Relaxed structures: Ta4V3

In Ta4V3, every V atom was replaced by Ti, Nb or Mo. Each began in the structure of Ta4V3, and the atoms and the lattice relaxed within its symmetry.

Ta4V3 (P6/mmm), relaxed in PBEsol (our DFT code):
{"group": "P6/mmm", "cell": {"a": 4.917, "c": 5.289}, "sites": [["Ta", "2c", "1/3", "2/3", 0], ["Ta", "2e", 0, 0, 0.2428], ["V", "3g", 0, 0.5, 0.5]]}

Ta4V3 (P6/mmm), relaxed in r2SCAN-L (VASP):
{"group": "P6/mmm", "cell": {"a": 4.983, "c": 5.307}, "sites": [["Ta", "2c", "1/3", "2/3", 0], ["Ta", "2e", 0, 0, 0.2436], ["V", "3g", 0, 0.5, 0.5]]}

Ta4V3 (P6/mmm), relaxed in HSE06 (our DFT code):
{"group": "P6/mmm", "cell": {"a": 4.967, "c": 5.272}, "sites": [["Ta", "2c", "1/3", "2/3", 0], ["Ta", "2e", 0, 0, 0.2433], ["V", "3g", 0, 0.5, 0.5]]}

Ta4Ti3 (P6/mmm), relaxed in PBEsol (our DFT code):
{"group": "P6/mmm", "cell": {"a": 5.054, "c": 5.364}, "sites": [["Ta", "2c", "1/3", "2/3", 0], ["Ta", "2e", 0, 0, 0.2385], ["Ti", "3g", 0, 0.5, 0.5]]}

Ta4Ti3 (P6/mmm), relaxed in r2SCAN-L (VASP):
{"group": "P6/mmm", "cell": {"a": 5.247, "c": 5.215}, "sites": [["Ta", "2c", "1/3", "2/3", 0], ["Ta", "2e", 0, 0, 0.245], ["Ti", "3g", 0, 0.5, 0.5]]}

Ta4Ti3 (P6/mmm), relaxed in HSE06 (our DFT code):
{"group": "P6/mmm", "cell": {"a": 5.286, "c": 5.143}, "sites": [["Ta", "2c", "1/3", "2/3", 0], ["Ta", "2e", 0, 0, 0.2456], ["Ti", "3g", 0, 0.5, 0.5]]}

Ta4Nb3 (P6/mmm), relaxed in PBEsol (our DFT code):
{"group": "P6/mmm", "cell": {"a": 5.173, "c": 5.45}, "sites": [["Nb", "3g", 0, 0.5, 0.5], ["Ta", "2c", "1/3", "2/3", 0], ["Ta", "2e", 0, 0, 0.2348]]}

Ta4Nb3 (P6/mmm), relaxed in r2SCAN-L (VASP):
{"group": "P6/mmm", "cell": {"a": 5.237, "c": 5.477}, "sites": [["Nb", "3g", 0, 0.5, 0.5], ["Ta", "2c", "1/3", "2/3", 0], ["Ta", "2e", 0, 0, 0.2362]]}

Ta4Nb3 (P6/mmm), relaxed in HSE06 (our DFT code):
{"group": "P6/mmm", "cell": {"a": 5.213, "c": 5.464}, "sites": [["Nb", "3g", 0, 0.5, 0.5], ["Ta", "2c", "1/3", "2/3", 0], ["Ta", "2e", 0, 0, 0.236]]}

Ta4Mo3 (P6/mmm), relaxed in PBEsol (our DFT code):
{"group": "P6/mmm", "cell": {"a": 5.114, "c": 5.284}, "sites": [["Mo", "3g", 0, 0.5, 0.5], ["Ta", "2c", "1/3", "2/3", 0], ["Ta", "2e", 0, 0, 0.2436]]}

Ta4Mo3 (P6/mmm), relaxed in r2SCAN-L (VASP):
{"group": "P6/mmm", "cell": {"a": 5.159, "c": 5.34}, "sites": [["Mo", "3g", 0, 0.5, 0.5], ["Ta", "2c", "1/3", "2/3", 0], ["Ta", "2e", 0, 0, 0.2434]]}

Ta4Mo3 (P6/mmm), relaxed in HSE06 (our DFT code):
{"group": "P6/mmm", "cell": {"a": 5.123, "c": 5.343}, "sites": [["Mo", "3g", 0, 0.5, 0.5], ["Ta", "2c", "1/3", "2/3", 0], ["Ta", "2e", 0, 0, 0.2438]]}

Ta4Nb3 (P6/mmm), held on the lattice of Ta4V3, relaxed in r2SCAN (our DFT code):
{"group": "P6/mmm", "cell": {"a": 4.968, "c": 5.293}, "sites": [["Nb", "3g", 0, 0.5, 0.5], ["Ta", "2c", "1/3", "2/3", 0], ["Ta", "2e", 0, 0, 0.2313]]}

Ta4Nb3 (P6/mmm), held on the lattice of Ta4V3, relaxed in PBEsol (our DFT code):
{"group": "P6/mmm", "cell": {"a": 4.917, "c": 5.289}, "sites": [["Nb", "3g", 0, 0.5, 0.5], ["Ta", "2c", "1/3", "2/3", 0], ["Ta", "2e", 0, 0, 0.2314]]}

Ta4Nb3 (P6/mmm), held on the lattice of Ta4V3, relaxed in r2SCAN-L (VASP):
{"group": "P6/mmm", "cell": {"a": 4.983, "c": 5.307}, "sites": [["Nb", "3g", 0, 0.5, 0.5], ["Ta", "2c", "1/3", "2/3", 0], ["Ta", "2e", 0, 0, 0.2323]]}

Ta4Nb3 (P6/mmm), held on the lattice of Ta4V3, relaxed in HSE06 (our DFT code):
{"group": "P6/mmm", "cell": {"a": 4.966, "c": 5.273}, "sites": [["Nb", "3g", 0, 0.5, 0.5], ["Ta", "2c", "1/3", "2/3", 0], ["Ta", "2e", 0, 0, 0.2318]]}
